Relaxed crystal structures

Ce2RhIn8 (P4/mmm), relaxed in r2SCAN:
{"group": "P4/mmm", "cell": {"a": 4.695, "c": 12.225}, "sites": [["Ce", "2g", 0, 0, 0.3073], ["Rh", "1a", 0, 0, 0], ["In", "2e", 0, 0.5, 0.5], ["In", "2h", 0.5, 0.5, 0.3059], ["In", "4i", 0, 0.5, 0.1201]]}

La2RhIn8 (P4/mmm), no spin, relaxed in r2SCAN:
{"group": "P4/mmm", "cell": {"a": 4.72, "c": 12.443}, "sites": [["La", "2g", 0, 0, 0.3055], ["Rh", "1a", 0, 0, 0], ["In", "2e", 0, 0.5, 0.5], ["In", "2h", 0.5, 0.5, 0.3051], ["In", "4i", 0, 0.5, 0.1177]]}

Sc2RhIn8 (P4/mmm), relaxed in r2SCAN:
{"group": "P4/mmm", "cell": {"a": 4.536, "c": 11.824}, "sites": [["Sc", "2g", 0, 0, 0.3119], ["Rh", "1a", 0, 0, 0], ["In", "2e", 0, 0.5, 0.5], ["In", "2h", 0.5, 0.5, 0.3095], ["In", "4i", 0, 0.5, 0.1275]]}

Y2RhTl8 (P4/mmm), relaxed in r2SCAN:
{"group": "P4/mmm", "cell": {"a": 4.748, "c": 12.393}, "sites": [["Y", "2g", 0, 0, 0.3053], ["Rh", "1a", 0, 0, 0], ["Tl", "2e", 0, 0.5, 0.5], ["Tl", "2h", 0.5, 0.5, 0.3125], ["Tl", "4i", 0, 0.5, 0.1236]]}

La2RhTl8 (P4/mmm), relaxed in r2SCAN:
{"group": "P4/mmm", "cell": {"a": 4.832, "c": 12.708}, "sites": [["La", "2g", 0, 0, 0.3033], ["Rh", "1a", 0, 0, 0], ["Tl", "2e", 0, 0.5, 0.5], ["Tl", "2h", 0.5, 0.5, 0.3118], ["Tl", "4i", 0, 0.5, 0.1192]]}

Gd2RhTl8 (P4/mmm), relaxed in r2SCAN:
{"group": "P4/mmm", "cell": {"a": 4.757, "c": 12.461}, "sites": [["Gd", "2g", 0, 0, 0.3048], ["Rh", "1a", 0, 0, 0], ["Tl", "2e", 0, 0.5, 0.5], ["Tl", "2h", 0.5, 0.5, 0.3125], ["Tl", "4i", 0, 0.5, 0.1228]]}

Sc2IrGa8 (P4/mmm), no spin, relaxed in r2SCAN:
{"group": "P4/mmm", "cell": {"a": 4.166, "c": 10.764}, "sites": [["Sc", "2g", 0, 0, 0.3123], ["Ir", "1a", 0, 0, 0], ["Ga", "2e", 0, 0.5, 0.5], ["Ga", "2h", 0.5, 0.5, 0.3084], ["Ga", "4i", 0, 0.5, 0.1298]]}

Lu2IrIn8 (P4/mmm), no spin, relaxed in r2SCAN:
{"group": "P4/mmm", "cell": {"a": 4.595, "c": 11.951}, "sites": [["Lu", "2g", 0, 0, 0.3093], ["Ir", "1a", 0, 0, 0], ["In", "2e", 0, 0.5, 0.5], ["In", "2h", 0.5, 0.5, 0.3084], ["In", "4i", 0, 0.5, 0.125]]}

Gd2IrIn8 (P4/mmm), relaxed in r2SCAN:
{"group": "P4/mmm", "cell": {"a": 4.643, "c": 12.109}, "sites": [["Gd", "2g", 0, 0, 0.3078], ["Ir", "1a", 0, 0, 0], ["In", "2e", 0, 0.5, 0.5], ["In", "2h", 0.5, 0.5, 0.3069], ["In", "4i", 0, 0.5, 0.1223]]}
